Relaxed surfaces of HgHf5Ba24O36 (P1)

Miller indices refer to the conventional cell with roughly a = 10.4 Å, b = 10.4 Å, c = 12.9 Å, alpha = 91.2°, beta = 89.6°, gamma = 119.9°. A slab's termination, or an adsorbate's site, needn't be the most stable one. Unless it was free, the lattice is the bulk crystal's, which may come from another functional.

A (2-10) slab (48 Ba, 10 Hf, 2 Hg and 72 O atoms), relaxed in r2SCAN with the first 54 atoms held:
132
Lattice="12.9094 0 0 0.1805 18.1007 0 0 0 25.0732" pbc="T T F"
O 7.437 10.254 10.642
O 7.557 1.459 10.701
O 3.135 4.373 10.749
O 3.42 13.505 10.662
O 11.902 7.465 10.769
O 11.385 16.091 10.847
O 3.181 7.384 10.874
O 3.357 10.559 11.028
O 7.401 13.22 11.034
O 7.71 16.567 11.046
O 11.907 4.358 11.089
Ba 5.306 2.86 11.437
Ba 9.641 8.858 11.53
O 5.023 0.076 11.623
O 9.917 11.64 11.597
O 0.855 12.212 11.618
Ba 1.065 14.906 11.579
O 5.597 5.757 11.652
O 9.453 6.026 11.74
Ba 1.196 2.658 11.833
Ba 1.03 9.37 11.845
O 1.226 17.923 11.812
Ba 9.378 3.255 11.936
Ba 5.337 8.613 11.868
Ba 9.668 14.601 11.926
Ba 5.394 15.194 11.865
O 1.502 7.19 13.137
Ba 7.38 0.058 13.321
Ba 7.551 11.596 13.346
Ba 3.292 12.2 13.299
Ba 3.377 5.512 13.37
O 3.31 2.594 13.506
O 7.179 2.997 13.517
Ba 11.838 6.164 13.458
O 3.043 15.074 13.531
Ba 11.859 17.479 13.481
O 7.759 8.635 13.586
O 11.539 9.203 13.646
Ba 11.972 11.961 13.663
O 12.127 14.68 13.674
Ba 7.474 5.871 13.796
Ba 3.258 17.907 13.778
O 9.724 1.425 13.962
O 0.839 4.13 14.082
O 5.221 10.214 14.117
O 5.6 13.506 14.132
O 9.607 16.215 14.236
O 1.467 10.811 14.442
O 5.611 16.463 14.415
O 9.649 4.339 14.47
O 5.177 7.272 14.499
O 9.567 13.24 14.55
O 0.802 1.196 14.586
O 1.261 7.032 14.569
O 1.643 16.474 7.856
Ba 3.368 3.502 8.105
Ba 7.34 2.429 8.349
Ba 7.691 9.287 8.287
O 3.386 11.721 8.347
O 7.393 12.013 8.346
Ba 3.256 14.501 8.252
O 3.068 6.044 8.364
Ba 11.668 8.428 8.378
O 7.803 17.712 8.431
Ba 11.998 3.053 8.471
O 11.995 5.754 8.464
Ba 12.139 15.467 8.467
O 11.53 0.423 8.623
Ba 3.218 8.9 8.663
Ba 7.611 14.909 8.688
O 5.148 1.298 8.968
O 5.586 4.4 9.044
O 9.872 10.389 8.996
O 0.933 13.416 9.011
O 9.518 7.336 9.107
O 1.417 2.352 9.163
O 5.57 7.65 9.294
O 9.79 13.616 9.325
O 1.529 16.213 9.31
O 5.269 16.212 9.334
Ba 2.904 0.118 9.445
O 9.517 4.143 9.389
O 0.934 10.196 9.37
Ba 11.833 11.948 9.681
Ba 7.523 5.91 9.797
Hf 4.365 5.976 9.942
Hf 2.13 11.92 9.904
Ba 5.402 11.859 9.92
Hf 8.674 11.925 9.926
Hf 6.365 17.851 9.929
Hf 10.704 5.775 10.041
Ba 9.651 17.96 10.044
Ba 1.099 5.905 10.126
Hg 12.706 0.1 10.227
Ba 11.722 2.859 15.132
Hf 8.444 2.75 15.158
Hf 2.085 2.926 15.204
Ba 3.069 8.842 15.154
Hf 6.408 8.909 15.217
Hf 4.324 14.839 15.194
Ba 7.555 14.904 15.206
Hg 12.715 9.025 15.337
Hf 10.822 14.889 15.289
Ba 5.264 2.731 15.365
Ba 9.598 8.632 15.498
Ba 1.133 14.904 15.503
O 7.309 0.988 15.814
O 3.315 4.496 15.868
O 7.678 10.541 15.893
O 3.193 13.186 15.911
O 11.975 16.531 15.945
O 7.227 4.211 16.143
O 11.318 6.426 16.122
O 3.131 16.371 16.123
O 3.276 1.307 16.168
O 7.578 7.347 16.2
O 12.007 13.142 16.193
Ba 5.395 11.84 16.495
Ba 9.701 17.97 16.568
Ba 0.804 5.753 16.668
O 9.722 2.482 16.756
O 0.811 3.026 16.815
Ba 5.405 6.218 16.838
O 5.082 9.088 16.76
Ba 1.22 11.602 16.778
O 5.59 14.815 16.799
Ba 1.115 0.36 16.929
Ba 9.674 12.396 16.924
O 9.56 14.85 16.904
Ba 5.287 17.458 16.865
O 1.019 9.038 16.971
Ba 9.418 5.198 17.069

A (2-10) slab (48 Ba, 10 Hf, 2 Hg and 72 O atoms), relaxed in r2SCAN with the first 46 atoms held:
132
Lattice="12.9094 0 0 0.1805 18.1007 0 0 0 26.1123" pbc="T T F"
Ba 5.439 11.986 11.276
O 9.869 2.665 11.435
Ba 1.017 5.931 11.418
Ba 9.773 17.984 11.369
O 0.807 3.237 11.457
O 5.156 9.202 11.461
O 5.729 14.883 11.49
O 1.178 8.948 11.65
O 9.586 15.152 11.578
Ba 0.982 0.395 11.684
Ba 5.346 6.219 11.703
Ba 1.328 11.784 11.671
Ba 5.469 17.739 11.706
Ba 9.619 5.626 11.764
Ba 9.511 12.381 11.775
O 1.634 16.315 12.975
Ba 3.244 3.225 13.137
Ba 7.503 2.621 13.184
Ba 7.512 9.184 13.159
Ba 3.509 14.638 13.208
Ba 11.81 8.504 13.32
O 3.442 11.719 13.344
Ba 11.971 15.29 13.296
O 2.994 6.099 13.37
O 7.312 12.123 13.355
O 7.891 17.761 13.425
O 11.49 0.228 13.484
Ba 11.923 2.987 13.502
O 12.078 5.705 13.512
Ba 3.21 8.932 13.617
Ba 7.607 14.996 13.634
O 9.856 10.551 13.801
O 0.971 13.256 13.92
O 5.173 1.239 13.955
O 5.551 4.531 13.971
O 9.559 7.24 14.075
O 1.419 1.836 14.281
O 5.563 7.489 14.253
O 9.781 13.464 14.309
O 5.309 16.398 14.337
O 9.519 4.266 14.388
O 0.934 10.322 14.424
O 1.394 16.157 14.408
Ba 11.839 11.956 14.877
Ba 3.188 17.997 14.947
Ba 7.518 5.926 14.994
Ba 3.539 12.559 7.974
Ba 7.62 0.305 8.133
Ba 3.137 5.604 8.136
O 3.319 2.714 8.177
O 7.323 2.995 8.187
Ba 7.478 11.571 8.17
O 3.211 15.134 8.182
Ba 11.793 17.563 8.212
Ba 12.157 6.504 8.282
O 7.754 8.692 8.26
Ba 12.099 12.18 8.336
O 12.116 14.885 8.281
O 11.648 9.536 8.431
Ba 7.533 5.917 8.531
Ba 3.33 18.044 8.482
O 9.804 1.413 8.849
O 0.865 4.426 8.809
O 1.49 7.34 8.819
O 5.268 10.423 8.798
O 5.739 13.54 8.862
O 9.644 16.463 8.942
O 1.553 11.459 9.035
O 5.701 16.788 9.116
O 0.847 1.22 9.189
O 9.706 4.624 9.166
O 5.164 7.267 9.163
O 9.628 13.276 9.2
Ba 11.755 2.99 9.527
Ba 3.072 9.162 9.551
Hf 2.048 2.936 9.726
Hf 6.324 8.88 9.747
Ba 7.66 15.039 9.657
Ba 5.324 2.887 9.756
Hf 8.599 2.944 9.781
Hf 4.503 15.123 9.753
Ba 9.609 8.939 9.87
Hf 10.831 14.904 9.87
Ba 1.232 15.011 9.94
Hg 12.88 9.168 10.004
O 3.32 4.529 10.447
O 7.352 1.285 10.508
O 7.685 10.573 10.465
O 11.446 7.098 10.617
O 3.327 13.531 10.572
O 12.041 16.564 10.587
O 3.275 16.532 10.659
O 3.276 1.564 10.843
O 7.323 4.286 10.834
O 7.614 7.522 10.863
O 12.035 13.439 10.853
Hf 4.229 5.905 14.996
Hf 8.577 11.844 15.024
Hf 10.894 5.896 15.136
Hf 2.222 12.024 15.072
Hf 6.52 18.046 15.094
Hg 12.649 0.036 15.187
Ba 5.401 11.637 15.33
Ba 9.705 17.802 15.356
O 7.552 10.147 15.609
O 7.602 1.576 15.726
O 2.993 7.358 15.739
O 3.491 13.599 15.685
O 3.101 4.229 15.79
O 11.913 7.557 15.852
O 11.436 15.638 15.906
O 7.332 13.303 15.993
O 7.706 16.473 16.031
O 11.919 4.216 16.099
O 3.263 10.479 16.106
Ba 5.318 2.951 16.352
Ba 9.587 8.873 16.442
Ba 0.942 14.884 16.521
O 4.994 0.122 16.585
Ba 1.158 2.677 16.555
O 9.905 11.641 16.579
O 0.886 12.324 16.627
Ba 5.525 15.266 16.644
O 5.426 5.799 16.673
O 9.495 5.917 16.722
O 0.974 0.073 16.789
Ba 9.576 3.494 16.799
Ba 1.128 6.185 16.769
Ba 9.562 14.323 16.869
Ba 0.969 9.706 17.021
Ba 4.42 8.218 17.497
O 2.133 7.903 18.316
